Relaxed structures from a DFT study of Ni on Mo's site in free-standing monolayer 2H-MoTe2

They can include metastable forms and reference structures, such as a clean host or a free molecule. Learned potentials proposed many of the starting structures, and made any amorphous part.

A slab (Mo35NiTe72, charge +2, net moment 2 μB), relaxed in r2SCAN+rVV10:
108
Lattice="21.2375 0 0 -10.6187 18.3922 0 0 0 20" pbc="T T F"
Te 7.095 2.047 8.213
Te 14.143 2.047 8.213
Te 3.582 2.06 8.169
Te 10.619 2.053 8.192
Te 17.655 2.06 8.17
Te -1.769 5.115 8.154
Te 1.769 5.115 8.154
Te 5.315 5.126 8.209
Te 8.853 5.118 8.203
Te 12.385 5.118 8.203
Te 15.922 5.126 8.209
Te -3.546 8.172 8.205
Te 0 8.153 8.229
Te 3.546 8.172 8.205
Te 7.086 8.18 8.193
Te 10.619 8.183 8.205
Te 14.152 8.18 8.193
Te -5.312 11.236 8.207
Te -1.768 11.234 8.198
Te 1.767 11.234 8.198
Te 5.312 11.236 8.207
Te 8.849 11.247 8.207
Te 12.388 11.247 8.207
Te -7.052 14.297 8.167
Te -3.537 14.304 8.221
Te 0 14.299 8.199
Te 3.536 14.304 8.22
Te 7.051 14.297 8.167
Te 10.618 14.315 8.189
Te -5.263 17.354 8.153
Te -1.758 17.374 8.202
Te 1.758 17.374 8.202
Te 5.263 17.354 8.153
Te -8.816 17.397 8.343
Te 8.815 17.397 8.342
Te 0 1.918 8.431
Mo 10.619 0.019 10
Mo 3.717 0.058 10
Mo 17.521 0.058 10
Mo 5.314 3.076 10
Mo 8.863 3.071 10
Mo 12.375 3.071 10
Mo 15.924 3.076 10
Mo 1.893 3.152 10
Mo 19.345 3.152 10
Mo -3.513 6.12 10
Mo 0 6.057 10
Mo 3.513 6.12 10
Mo 7.085 6.148 10
Mo 10.619 6.14 10
Mo 14.153 6.148 10
Mo -1.784 9.196 10
Mo 1.784 9.196 10
Mo 5.324 9.189 10
Mo 8.843 9.204 10
Mo 12.394 9.204 10
Mo 15.913 9.189 10
Mo -3.537 12.247 10
Mo 3.537 12.247 10
Mo -7.079 12.287 10
Mo 0 12.256 10
Mo 7.079 12.287 10
Mo 10.618 12.279 10
Mo -8.798 15.244 10
Mo 8.798 15.244 10
Mo -5.336 15.35 10
Mo -1.756 15.334 10
Mo 1.756 15.334 10
Mo 5.335 15.349 10
Ni 10.618 18.163 10
Mo -3.543 18.374 10
Mo 3.543 18.374 10
Te 0 1.918 11.569
Te -8.817 17.397 11.656
Te 8.816 17.397 11.657
Te 7.094 2.047 11.788
Te 14.143 2.047 11.788
Te 3.582 2.06 11.83
Te 10.619 2.053 11.808
Te 17.656 2.06 11.83
Te -1.769 5.115 11.847
Te 1.769 5.115 11.846
Te 5.315 5.126 11.791
Te 8.852 5.118 11.798
Te 12.385 5.118 11.798
Te 15.923 5.126 11.791
Te -3.546 8.172 11.796
Te 0 8.153 11.772
Te 3.546 8.172 11.796
Te 7.086 8.18 11.808
Te 10.619 8.183 11.796
Te 14.152 8.18 11.808
Te -5.312 11.236 11.794
Te -1.768 11.234 11.803
Te 1.767 11.234 11.803
Te 5.312 11.236 11.794
Te 8.849 11.247 11.793
Te 12.388 11.247 11.793
Te -7.052 14.297 11.833
Te -3.537 14.304 11.78
Te 0 14.299 11.802
Te 3.536 14.304 11.78
Te 7.051 14.297 11.833
Te 10.619 14.315 11.811
Te -5.264 17.355 11.847
Te -1.758 17.374 11.798
Te 1.758 17.374 11.798
Te 5.263 17.354 11.847

A slab (Mo35NiTe72, charge +2), relaxed in r2SCAN+rVV10:
108
Lattice="21.2375 0 0 -10.6187 18.3922 0 0 0 20" pbc="T T F"
Te -1.768 5.138 8.149
Te 1.763 5.136 8.149
Te -7.053 14.293 8.15
Te 7.082 2.038 8.213
Te 10.617 2.048 8.192
Te 14.151 2.039 8.215
Te 3.553 2.052 8.174
Te 17.676 2.055 8.173
Te 5.306 5.114 8.213
Te 8.847 5.108 8.206
Te 12.386 5.109 8.205
Te 15.928 5.117 8.215
Te -3.546 8.176 8.206
Te -0.002 8.17 8.227
Te 3.544 8.174 8.206
Te 7.082 8.171 8.19
Te 10.617 8.173 8.205
Te 14.153 8.172 8.192
Te -5.311 11.233 8.206
Te -1.768 11.241 8.196
Te 1.766 11.241 8.196
Te 5.31 11.234 8.206
Te 8.841 11.236 8.213
Te 12.395 11.236 8.212
Te -3.544 14.307 8.226
Te -0.001 14.302 8.196
Te 3.543 14.308 8.227
Te 7.053 14.295 8.15
Te 10.617 14.283 8.173
Te -5.29 17.352 8.15
Te -1.768 17.374 8.206
Te 1.765 17.374 8.207
Te 5.287 17.353 8.151
Te -0.006 2.013 8.378
Te -8.878 17.383 8.376
Te 8.882 17.392 8.38
Ni 0.013 0.005 9.998
Mo 3.687 0.038 9.999
Mo 10.617 0.019 10.001
Mo 17.545 0.044 10
Mo 5.3 3.059 10
Mo 8.856 3.059 10.001
Mo 12.376 3.061 10.001
Mo 15.934 3.062 10.001
Mo 1.878 3.177 9.999
Mo 19.349 3.18 10
Mo -3.507 6.124 10.001
Mo -0.002 6.076 10
Mo 3.504 6.119 10
Mo 7.077 6.142 10
Mo 10.617 6.13 10.001
Mo 14.155 6.142 10.001
Mo -1.786 9.207 10.001
Mo 1.783 9.206 10
Mo 5.326 9.185 10
Mo 8.837 9.188 10
Mo 12.396 9.19 10
Mo 15.911 9.186 10.001
Mo -3.539 12.243 10.001
Mo 3.537 12.244 10
Mo -7.07 12.293 10
Mo -0.001 12.262 10.001
Mo 7.069 12.295 9.999
Mo 10.619 12.268 9.999
Mo 8.809 15.175 9.999
Mo 12.428 15.171 9.999
Mo -1.755 15.334 10.001
Mo 1.753 15.334 10.001
Mo -5.356 15.352 10
Mo 5.356 15.354 10
Mo -3.567 18.368 10
Mo 3.563 18.367 10.001
Te -0.005 2.013 11.619
Te -8.878 17.382 11.621
Te 8.882 17.391 11.618
Te 7.081 2.038 11.788
Te 10.616 2.048 11.81
Te 14.151 2.039 11.787
Te 3.552 2.051 11.825
Te 17.677 2.054 11.827
Te 1.763 5.135 11.85
Te 5.305 5.114 11.787
Te 8.847 5.108 11.796
Te 12.386 5.109 11.797
Te 15.928 5.116 11.788
Te -3.546 8.176 11.796
Te -0.001 8.169 11.773
Te 3.544 8.174 11.794
Te 7.081 8.171 11.81
Te 10.617 8.174 11.796
Te 14.153 8.172 11.81
Te -5.312 11.234 11.795
Te -1.768 11.242 11.806
Te 1.767 11.241 11.805
Te 5.31 11.234 11.794
Te 8.842 11.237 11.786
Te 12.394 11.237 11.787
Te -7.054 14.293 11.849
Te -3.545 14.307 11.774
Te -0.001 14.302 11.805
Te 3.544 14.308 11.774
Te 7.054 14.295 11.848
Te 10.617 14.283 11.825
Te -5.29 17.352 11.849
Te -1.768 17.374 11.795
Te 1.765 17.374 11.795
Te 5.288 17.353 11.85
Te -1.767 5.138 11.851

A slab (Mo35NiTe72), relaxed in r2SCAN+rVV10:
108
Lattice="21.2375 0 0 -10.6187 18.3922 0 0 0 20" pbc="T T F"
Te 7.094 2.042 8.222
Te 10.619 2.048 8.202
Te 14.144 2.042 8.222
Te 3.595 2.071 8.16
Te 17.643 2.071 8.16
Te -1.768 5.088 8.179
Te 1.769 5.088 8.179
Te 5.313 5.132 8.217
Te 8.852 5.119 8.203
Te 12.386 5.119 8.204
Te 15.926 5.132 8.217
Te 0.001 8.145 8.231
Te -3.538 8.175 8.201
Te 3.539 8.175 8.201
Te 7.083 8.186 8.2
Te 10.619 8.189 8.21
Te 14.156 8.186 8.2
Te -5.305 11.238 8.209
Te -1.764 11.232 8.199
Te 1.765 11.232 8.2
Te 5.306 11.238 8.209
Te 8.847 11.258 8.21
Te 12.391 11.258 8.21
Te -7.043 14.299 8.163
Te -3.532 14.305 8.221
Te 0.001 14.295 8.201
Te 3.533 14.305 8.222
Te 7.044 14.299 8.164
Te 10.619 14.335 8.215
Te -5.264 17.359 8.167
Te -1.753 17.367 8.197
Te 1.754 17.367 8.198
Te 5.265 17.359 8.167
Te -8.802 17.405 8.342
Te 8.801 17.404 8.341
Te 0 1.831 8.464
Mo 10.619 0.001 10
Mo 3.725 0.1 9.999
Mo 17.513 0.1 10
Mo 1.903 3.093 10.001
Mo 5.312 3.079 10
Mo 8.864 3.077 10
Mo 12.375 3.076 10
Mo 15.927 3.079 10
Mo 19.335 3.093 10.001
Mo -3.512 6.143 10
Mo 0 6.061 10
Mo 3.513 6.143 10
Mo 10.619 6.141 10
Mo 7.092 6.151 10
Mo 14.146 6.152 10
Mo -5.31 9.193 10
Mo -1.781 9.198 10
Mo 1.783 9.198 10
Mo 5.311 9.193 10
Mo 8.843 9.213 10
Mo 12.396 9.213 10
Mo -3.529 12.249 10
Mo 3.53 12.249 10
Mo -7.068 12.29 10
Mo 0 12.254 10
Mo 7.069 12.289 10
Mo 10.619 12.28 10
Mo -8.762 15.262 10
Mo -5.327 15.337 10
Mo -1.751 15.332 10
Mo 1.752 15.333 10
Mo 5.328 15.337 10
Mo 8.763 15.261 10
Ni 10.618 18.047 10.001
Mo -3.52 18.357 10
Mo 3.522 18.357 10
Te 0 1.831 11.539
Te -8.8 17.405 11.658
Te 8.8 17.405 11.66
Te 7.094 2.042 11.778
Te 10.619 2.048 11.798
Te 14.144 2.042 11.778
Te 3.596 2.071 11.84
Te 17.643 2.071 11.84
Te -1.768 5.089 11.822
Te 1.769 5.088 11.822
Te 5.313 5.132 11.783
Te 8.853 5.119 11.796
Te 12.386 5.119 11.796
Te 15.925 5.132 11.783
Te 0.001 8.146 11.769
Te -3.538 8.175 11.799
Te 3.539 8.175 11.799
Te 7.083 8.186 11.799
Te 10.619 8.189 11.789
Te 14.156 8.186 11.799
Te -5.305 11.238 11.79
Te -1.764 11.233 11.8
Te 1.765 11.233 11.8
Te 5.306 11.238 11.791
Te 8.847 11.258 11.79
Te 12.392 11.258 11.789
Te -7.043 14.298 11.836
Te -3.532 14.305 11.778
Te 0 14.295 11.799
Te 3.533 14.305 11.778
Te 7.044 14.298 11.837
Te 10.619 14.334 11.785
Te -5.265 17.359 11.832
Te -1.753 17.367 11.802
Te 1.754 17.367 11.803
Te 5.265 17.359 11.833

A slab (Mo35NiTe72, net moment 2 μB), relaxed in r2SCAN+rVV10:
108
Lattice="21.2375 0 0 -10.6187 18.3922 0 0 0 20" pbc="T T F"
Te 17.686 2.052 8.119
Te -1.771 5.161 8.114
Te 1.789 5.161 8.12
Te 7.043 14.264 8.125
Te 5.242 17.345 8.11
Te 8.75 17.297 8.131
Te 3.575 2.006 8.224
Te 7.084 2.023 8.219
Te 10.612 2.04 8.18
Te 14.142 2.037 8.156
Te 0.037 2.123 8.18
Te 5.31 5.102 8.205
Te 8.848 5.102 8.189
Te 12.386 5.109 8.178
Te 15.927 5.122 8.163
Te -3.546 8.193 8.175
Te 0.001 8.188 8.185
Te 3.55 8.187 8.177
Te 7.085 8.17 8.181
Te 10.624 8.175 8.189
Te 14.157 8.181 8.179
Te 1.763 11.243 8.173
Te 5.306 11.228 8.176
Te 8.86 11.239 8.193
Te 12.405 11.246 8.21
Te -5.315 11.252 8.203
Te -1.776 11.251 8.181
Te -7.08 14.332 8.216
Te -3.559 14.316 8.236
Te -0.013 14.3 8.182
Te 3.522 14.293 8.173
Te 10.661 14.304 8.193
Te -5.32 17.357 8.216
Te -1.773 17.363 8.192
Te 1.747 17.363 8.168
Te -9.07 17.514 8.607
Ni 20.664 0.282 9.753
Mo -1.788 3.141 9.902
Mo 15.925 3.059 9.931
Mo 8.811 15.203 9.942
Mo 5.313 15.328 9.944
Mo 6.996 18.361 9.891
Mo 10.621 -0.002 9.979
Mo 5.324 3.066 10.008
Mo 8.864 3.062 9.989
Mo 12.391 3.058 9.965
Mo 1.873 3.196 9.96
Mo -3.522 6.135 9.953
Mo 0.001 6.113 9.953
Mo 7.086 6.139 9.983
Mo 10.621 6.128 9.978
Mo 14.162 6.134 9.966
Mo 3.519 6.155 9.977
Mo -1.778 9.209 9.972
Mo 1.782 9.209 9.971
Mo 5.317 9.196 9.976
Mo 8.848 9.193 9.98
Mo 12.397 9.191 9.988
Mo 15.922 9.192 9.982
Mo -3.534 12.248 9.997
Mo -7.068 12.278 10.013
Mo -0.001 12.259 9.979
Mo 3.536 12.252 9.968
Mo 7.067 12.267 9.969
Mo 10.625 12.263 9.996
Mo -5.336 15.34 10.041
Mo -1.752 15.331 9.996
Mo 1.761 15.325 9.968
Mo -3.52 18.353 10.012
Mo 3.532 18.377 9.95
Mo 3.683 0.009 10.103
Mo 12.42 15.219 10.081
Te 0.035 1.947 11.548
Te 8.899 17.376 11.576
Te 14.174 2.037 11.742
Te 17.716 2.027 11.692
Te 15.941 5.093 11.739
Te 0 8.169 11.744
Te 3.543 14.307 11.747
Te 5.306 17.365 11.749
Te 7.1 2.038 11.786
Te 10.636 2.042 11.775
Te 3.554 2.097 11.823
Te -1.762 5.1 11.758
Te 5.307 5.131 11.772
Te 8.854 5.109 11.778
Te 12.398 5.102 11.762
Te 1.761 5.153 11.803
Te -3.535 8.163 11.763
Te 3.543 8.188 11.774
Te 7.081 8.176 11.779
Te 10.619 8.168 11.775
Te 14.163 8.16 11.778
Te -5.299 11.222 11.791
Te -1.759 11.232 11.785
Te 1.772 11.241 11.773
Te 5.306 11.239 11.768
Te 8.837 11.234 11.769
Te 12.391 11.228 11.788
Te -3.52 14.294 11.788
Te 0.015 14.297 11.78
Te 7.043 14.298 11.776
Te 10.577 14.284 11.817
Te -1.734 17.364 11.799
Te 1.779 17.368 11.763
Te -7.042 14.269 11.882
Te -8.696 17.311 11.867
Te -5.221 17.348 11.89

A slab (Mo35NiTe72, net moment 2 μB), relaxed in r2SCAN+rVV10:
108
Lattice="21.2375 0 0 -10.6187 18.3922 0 0 0 20" pbc="T T F"
Te -7.038 14.292 8.138
Te 7.015 14.27 8.142
Te 7.091 2.035 8.22
Te 10.623 2.044 8.201
Te 14.158 2.034 8.21
Te 17.697 2.042 8.197
Te 3.578 2.066 8.183
Te -1.76 5.135 8.16
Te 5.308 5.127 8.22
Te 8.851 5.11 8.204
Te 12.392 5.108 8.208
Te 15.934 5.109 8.216
Te 1.775 5.153 8.159
Te -3.542 8.175 8.206
Te 0 8.175 8.226
Te 3.541 8.19 8.196
Te 7.081 8.177 8.2
Te 10.619 8.18 8.212
Te 14.157 8.173 8.196
Te -5.309 11.234 8.21
Te -1.77 11.239 8.196
Te 1.76 11.241 8.198
Te 5.297 11.229 8.206
Te 8.837 11.244 8.209
Te 12.394 11.247 8.215
Te -3.538 14.307 8.227
Te -0.003 14.298 8.199
Te 3.525 14.298 8.217
Te 10.615 14.312 8.222
Te 5.27 17.342 8.166
Te -5.279 17.354 8.164
Te -1.757 17.367 8.198
Te 1.76 17.367 8.204
Te 0.033 2.006 8.384
Te -8.895 17.414 8.408
Te 8.85 17.352 8.36
Mo 10.618 0.002 10
Mo 17.555 0.002 10
Ni 21.139 0.004 10
Mo 3.705 0.053 10
Mo 5.318 3.073 10
Mo 8.866 3.067 10
Mo 12.391 3.059 10
Mo 15.93 3.055 10
Mo 1.899 3.197 10
Mo 19.397 3.172 10
Mo -3.509 6.129 10
Mo -0.002 6.099 10
Mo 7.09 6.145 10
Mo 10.62 6.13 10
Mo 14.16 6.14 10
Mo 3.511 6.166 10
Mo -1.782 9.208 10
Mo 1.784 9.21 10
Mo 5.31 9.19 10
Mo 8.839 9.202 10
Mo 12.403 9.196 10
Mo 15.919 9.185 10
Mo -3.532 12.245 10
Mo 3.526 12.247 10
Mo -7.064 12.295 10
Mo -0.006 12.257 10
Mo 7.052 12.276 10
Mo 10.61 12.254 10
Mo -8.74 15.194 10
Mo 8.719 15.181 10
Mo -5.343 15.335 10
Mo -1.75 15.335 10
Mo 1.752 15.326 10
Mo 5.318 15.322 10
Mo -3.528 18.352 10
Mo 3.539 18.368 10
Te 0.033 2.006 11.616
Te -8.895 17.414 11.592
Te 8.85 17.352 11.64
Te 7.091 2.035 11.78
Te 10.623 2.044 11.799
Te 14.158 2.034 11.79
Te 17.697 2.042 11.803
Te 3.578 2.066 11.817
Te -1.76 5.135 11.84
Te 5.308 5.127 11.78
Te 8.851 5.11 11.796
Te 12.392 5.108 11.792
Te 15.934 5.109 11.784
Te 1.775 5.153 11.841
Te -3.542 8.175 11.794
Te 0 8.175 11.774
Te 3.541 8.19 11.804
Te 7.081 8.177 11.8
Te 10.619 8.18 11.788
Te 14.157 8.173 11.804
Te -5.309 11.234 11.79
Te -1.77 11.239 11.804
Te 1.76 11.241 11.802
Te 5.297 11.229 11.794
Te 8.837 11.244 11.791
Te 12.394 11.247 11.785
Te -3.538 14.307 11.773
Te -0.003 14.298 11.801
Te 3.525 14.298 11.783
Te 10.615 14.312 11.778
Te 5.27 17.342 11.834
Te -5.279 17.354 11.836
Te -1.757 17.367 11.802
Te 1.76 17.367 11.796
Te -7.038 14.292 11.862
Te 7.015 14.27 11.858

A slab (Mo35NiTe72, net moment 4 μB), relaxed in r2SCAN+rVV10:
108
Lattice="21.2375 0 0 -10.6187 18.3922 0 0 0 20" pbc="T T F"
Te -1.759 5.182 8.137
Te 1.764 5.186 8.133
Te -7.011 14.278 8.137
Te 7.014 14.276 8.136
Te -5.247 17.327 8.134
Te 5.254 17.328 8.137
Te 3.526 2.036 8.242
Te 7.08 2.034 8.211
Te 10.621 2.047 8.197
Te 14.161 2.034 8.212
Te 17.714 2.036 8.238
Te 5.302 5.114 8.211
Te 8.847 5.107 8.211
Te 12.394 5.107 8.211
Te 15.939 5.114 8.212
Te -3.543 8.185 8.207
Te 0.002 8.197 8.219
Te 3.547 8.186 8.208
Te 7.084 8.174 8.197
Te 10.621 8.179 8.211
Te 14.157 8.174 8.197
Te -5.302 11.231 8.208
Te -1.762 11.244 8.196
Te 1.766 11.244 8.196
Te 5.305 11.231 8.208
Te 8.842 11.246 8.212
Te 12.398 11.246 8.212
Te -3.519 14.295 8.219
Te 0.002 14.299 8.196
Te 3.523 14.295 8.219
Te 10.621 14.323 8.239
Te -1.756 17.371 8.208
Te 1.761 17.37 8.207
Te 0.005 2.03 8.382
Te -8.861 17.382 8.383
Te 8.863 17.377 8.38
Mo 10.622 0.014 10
Ni 21.233 0.001 10.001
Mo 5.325 3.075 10
Mo 8.856 3.054 10
Mo 12.385 3.055 10
Mo 15.918 3.073 10
Mo -1.812 3.262 10
Mo 1.816 3.273 10
Mo -3.507 6.139 10
Mo 0.003 6.134 10
Mo 3.511 6.14 10
Mo 7.074 6.142 10
Mo 10.621 6.131 10
Mo 14.167 6.141 10
Mo -1.778 9.217 10
Mo 1.781 9.218 10
Mo 5.323 9.191 10
Mo 8.839 9.198 10
Mo 12.402 9.198 10
Mo 15.918 9.19 10
Mo -3.526 12.244 10
Mo 3.529 12.244 10
Mo 10.62 12.248 10
Mo -7.056 12.285 10
Mo 0.002 12.263 10
Mo 7.059 12.285 10
Mo -8.698 15.192 10
Mo 8.7 15.188 10
Mo -5.306 15.328 10
Mo -1.746 15.326 10
Mo 1.75 15.326 10
Mo 5.311 15.327 10
Mo -6.878 18.328 10
Mo 6.888 18.334 10
Mo -3.547 18.362 10
Mo 3.55 18.362 10
Te 0.005 2.03 11.619
Te -8.861 17.382 11.618
Te 8.863 17.377 11.62
Te 3.526 2.036 11.758
Te 7.08 2.034 11.788
Te 10.621 2.047 11.803
Te 14.161 2.034 11.788
Te 17.714 2.037 11.762
Te 5.302 5.114 11.789
Te 8.847 5.107 11.789
Te 12.394 5.107 11.789
Te 15.939 5.114 11.788
Te -3.543 8.185 11.792
Te 0.001 8.197 11.781
Te 3.547 8.186 11.792
Te 7.084 8.174 11.804
Te 10.621 8.179 11.789
Te 14.158 8.173 11.803
Te -5.302 11.231 11.792
Te -1.762 11.244 11.804
Te 1.766 11.244 11.805
Te 5.305 11.231 11.793
Te 8.842 11.246 11.789
Te 12.398 11.246 11.789
Te -3.519 14.295 11.781
Te 0.002 14.299 11.805
Te 3.523 14.296 11.781
Te 10.621 14.323 11.762
Te -1.756 17.371 11.792
Te 1.761 17.371 11.793
Te -1.759 5.182 11.863
Te 1.764 5.186 11.867
Te -7.01 14.277 11.864
Te 7.013 14.276 11.865
Te -5.247 17.327 11.867
Te 5.253 17.328 11.863

A slab (Mo35NiTe72, net moment 4 μB), relaxed in r2SCAN+rVV10:
108
Lattice="21.2375 0 0 -10.6187 18.3922 0 0 0 20" pbc="T T F"
Te 17.667 2.06 8.118
Te -1.779 5.165 8.126
Te 1.776 5.192 8.09
Te 7.045 14.271 8.125
Te 8.771 17.316 8.144
Te 5.262 17.357 8.126
Te 3.525 1.988 8.248
Te 7.066 2.018 8.206
Te 10.605 2.041 8.176
Te 14.136 2.043 8.164
Te 0.006 2.122 8.17
Te 5.299 5.098 8.188
Te 8.836 5.099 8.192
Te 12.377 5.11 8.176
Te 15.918 5.125 8.163
Te -3.549 8.195 8.169
Te -0.004 8.201 8.175
Te 3.548 8.189 8.181
Te 7.081 8.17 8.176
Te 10.618 8.175 8.187
Te 14.151 8.18 8.18
Te -5.309 11.243 8.195
Te 1.767 11.249 8.17
Te 5.309 11.234 8.176
Te 8.858 11.241 8.194
Te 12.403 11.246 8.207
Te -1.77 11.252 8.179
Te -7.057 14.311 8.201
Te -3.545 14.304 8.228
Te -0.006 14.304 8.179
Te 3.528 14.301 8.178
Te 10.662 14.312 8.207
Te -5.286 17.326 8.164
Te -1.771 17.366 8.199
Te 1.752 17.368 8.168
Te -9.006 17.471 8.591
Ni 20.69 0.29 9.785
Mo 17.624 0.005 9.909
Mo 15.921 3.068 9.939
Mo 19.416 3.136 9.908
Mo 1.787 3.252 9.939
Mo 0.01 6.136 9.948
Mo 8.794 15.222 9.946
Mo 5.322 15.331 9.95
Mo 10.626 0.005 9.979
Mo 8.847 3.048 9.984
Mo 5.314 3.07 9.993
Mo 12.375 3.063 9.967
Mo -3.536 6.147 9.953
Mo 3.513 6.137 9.968
Mo 7.064 6.137 9.978
Mo 10.613 6.129 9.977
Mo 14.152 6.133 9.967
Mo -1.78 9.21 9.969
Mo 1.772 9.215 9.968
Mo 5.322 9.2 9.974
Mo 8.841 9.189 9.979
Mo 12.391 9.192 9.985
Mo 15.924 9.191 9.979
Mo -3.532 12.241 9.994
Mo -7.056 12.266 10.007
Mo 0.005 12.264 9.977
Mo 3.538 12.255 9.969
Mo 7.068 12.274 9.971
Mo 10.625 12.259 9.995
Mo -5.319 15.335 10.032
Mo -1.749 15.325 9.993
Mo 1.761 15.331 9.97
Mo -3.545 18.353 10.006
Mo 3.531 18.38 9.955
Mo -8.77 15.195 10.076
Mo -6.878 18.311 10.069
Te 0.016 1.978 11.568
Te 8.902 17.387 11.591
Te 14.162 2.043 11.743
Te 17.699 2.044 11.719
Te -1.768 5.114 11.747
Te 15.932 5.104 11.744
Te -0.004 8.18 11.747
Te 3.545 14.311 11.747
Te 5.31 17.374 11.75
Te 7.074 2.035 11.782
Te 10.622 2.044 11.777
Te 3.497 2.058 11.751
Te 5.292 5.118 11.771
Te 8.839 5.105 11.767
Te 12.387 5.105 11.764
Te 1.751 5.17 11.813
Te -3.538 8.169 11.765
Te 3.54 8.185 11.76
Te 7.076 8.172 11.779
Te 10.613 8.169 11.774
Te 14.158 8.162 11.774
Te -5.294 11.214 11.791
Te -1.754 11.233 11.781
Te 1.774 11.244 11.773
Te 5.307 11.241 11.768
Te 8.837 11.235 11.769
Te 12.393 11.229 11.785
Te -3.511 14.285 11.785
Te 0.018 14.3 11.781
Te 7.046 14.302 11.786
Te 10.585 14.294 11.801
Te -8.693 17.285 11.848
Te -1.74 17.367 11.786
Te 1.778 17.372 11.767
Te -7.016 14.249 11.881
Te -5.211 17.324 11.91

A slab (Mo35NiTe72, charge +1, net moment 3 μB), relaxed in r2SCAN+rVV10:
108
Lattice="21.2375 0 0 -10.6187 18.3922 0 0 0 20" pbc="T T F"
Te 7.086 2.039 8.211
Te 10.619 2.047 8.196
Te 14.152 2.039 8.212
Te 3.555 2.052 8.192
Te 17.683 2.052 8.191
Te -1.769 5.148 8.155
Te 1.769 5.149 8.154
Te 5.309 5.117 8.211
Te 8.849 5.109 8.206
Te 12.389 5.109 8.206
Te 15.929 5.117 8.211
Te -3.545 8.18 8.204
Te 0 8.175 8.224
Te 3.545 8.181 8.204
Te 7.082 8.173 8.196
Te 10.619 8.174 8.205
Te 14.156 8.173 8.196
Te -5.307 11.232 8.203
Te -1.767 11.241 8.198
Te 1.767 11.241 8.199
Te 5.307 11.232 8.204
Te 8.842 11.237 8.212
Te 12.396 11.237 8.212
Te -7.045 14.287 8.156
Te -3.538 14.304 8.223
Te 0 14.302 8.198
Te 3.538 14.304 8.224
Te 7.045 14.286 8.156
Te 10.618 14.288 8.191
Te -5.275 17.35 8.154
Te 5.275 17.35 8.155
Te -1.761 17.372 8.204
Te 1.762 17.372 8.204
Te 0.001 2.017 8.379
Te -8.87 17.384 8.377
Te 8.87 17.383 8.377
Mo 3.697 0.017 10
Mo 10.619 0.012 10
Mo 17.542 0.019 10
Mo 5.314 3.068 10
Mo 8.857 3.061 10
Mo 12.38 3.062 10
Mo 15.925 3.068 10
Mo 1.864 3.194 10
Mo 19.374 3.191 10
Mo -3.515 6.136 10
Mo 0 6.096 10
Mo 3.515 6.136 10
Mo 7.08 6.14 10
Mo 10.619 6.131 10
Mo 14.158 6.14 10
Mo -1.782 9.206 10
Mo 1.782 9.206 10
Mo 5.32 9.191 10.001
Mo 8.842 9.191 10
Mo 12.396 9.191 10
Mo 15.918 9.191 10
Mo -3.537 12.246 10
Mo 3.537 12.246 10.001
Mo -7.063 12.28 10
Mo 0 12.262 10
Mo 7.063 12.28 10.001
Mo 10.619 12.258 10
Mo 8.789 15.183 10
Mo 12.448 15.183 10
Mo -5.338 15.344 10
Mo -1.755 15.332 10
Mo 1.755 15.332 10
Mo 5.338 15.344 10
Mo -3.547 18.369 10
Mo 3.547 18.369 10
Ni 10.618 18.39 10
Te 0.001 2.017 11.62
Te -8.87 17.385 11.622
Te 8.871 17.384 11.623
Te 7.086 2.039 11.788
Te 10.619 2.047 11.804
Te 14.152 2.039 11.788
Te 3.555 2.052 11.807
Te 17.683 2.052 11.809
Te -1.769 5.148 11.845
Te 1.769 5.149 11.846
Te 5.309 5.117 11.789
Te 8.849 5.109 11.794
Te 12.389 5.109 11.794
Te 15.929 5.117 11.789
Te -3.545 8.18 11.796
Te 0 8.175 11.777
Te 3.545 8.18 11.797
Te 7.082 8.173 11.804
Te 10.619 8.174 11.795
Te 14.156 8.173 11.804
Te -5.307 11.232 11.796
Te -1.767 11.241 11.802
Te 1.767 11.241 11.802
Te 5.307 11.232 11.797
Te 8.842 11.237 11.789
Te 12.396 11.237 11.788
Te -7.045 14.287 11.844
Te -3.539 14.304 11.777
Te 0 14.302 11.802
Te 3.538 14.304 11.777
Te 7.045 14.287 11.844
Te 10.619 14.288 11.809
Te -5.275 17.35 11.845
Te 5.276 17.35 11.845
Te -1.762 17.372 11.796
Te 1.762 17.372 11.796
